Relaxed crystal structures

SmRhH3 (Cmcm), relaxed in r2SCAN:
{"group": "Cmcm", "cell": {"a": 3.87, "b": 11.547, "c": 4.742}, "sites": [["Sm", "4c", 0, 0.1293, 0.25], ["Rh", "4c", 0, 0.4184, 0.25], ["H", "4c", 0, 0.9204, 0.25], ["H", "8f", 0, 0.3158, 0.4979]]}

SmGa2 (P6/mmm), relaxed in r2SCAN:
{"group": "P6/mmm", "cell": {"a": 4.213, "c": 4.236}, "sites": [["Sm", "1a", 0, 0, 0], ["Ga", "2d", "1/3", "2/3", 0.5]]}

SmGa2 (P6/mmm), relaxed in PBEsol:
{"group": "P6/mmm", "cell": {"a": 4.203, "c": 4.122}, "sites": [["Sm", "1a", 0, 0, 0], ["Ga", "2d", "1/3", "2/3", 0.5]]}

Sm5Tl2 (C2/c), relaxed in r2SCAN:
{"group": "C2/c", "cell": {"a": 16.237, "b": 5.806, "c": 9.119, "beta": 98.9}, "sites": [["Sm", "4e", 0, 0.2273, 0.25], ["Sm", "8f", 0.1246, 0.2132, 0.9515], ["Sm", "8f", 0.2271, 0.349, 0.3212], ["Tl", "8f", 0.0826, 0.2997, 0.5974]]}

Sm5Tl2 (Ibam), relaxed in r2SCAN:
{"group": "Ibam", "cell": {"a": 14.994, "b": 8.517, "c": 6.724}, "sites": [["Sm", "4a", 0, 0, 0.25], ["Sm", "8f", 0.23, 0, 0.25], ["Sm", "8j", 0.0836, 0.6633, 0], ["Tl", "8j", 0.1277, 0.2788, 0]]}

Sm3Ga4 (Immm), relaxed in r2SCAN:
{"group": "Immm", "cell": {"a": 4.159, "b": 4.327, "c": 18.538}, "sites": [["Sm", "2a", 0, 0, 0], ["Sm", "4j", 0.5, 0, 0.1851], ["Ga", "4i", 0, 0, 0.4343], ["Ga", "4j", 0.5, 0, 0.3583]]}

Sm5Tl4 (P63/mcm), relaxed in r2SCAN:
{"group": "P6_3/mcm", "cell": {"a": 9.474, "c": 6.784}, "sites": [["Sm", "4d", "1/3", "2/3", 0], ["Sm", "6g", 0.287, 0, 0.25], ["Tl", "2b", 0, 0, 0], ["Tl", "6g", 0.6256, 0, 0.25]]}

Sm5Tl4 (I4/mmm), relaxed in r2SCAN:
{"group": "I4/mmm", "cell": {"a": 3.874, "c": 34.933}, "sites": [["Sm", "2a", 0, 0, 0], ["Sm", "4e", 0, 0, 0.1087], ["Sm", "4e", 0, 0, 0.2158], ["Tl", "4e", 0, 0, 0.446], ["Tl", "4e", 0, 0, 0.3358]]}
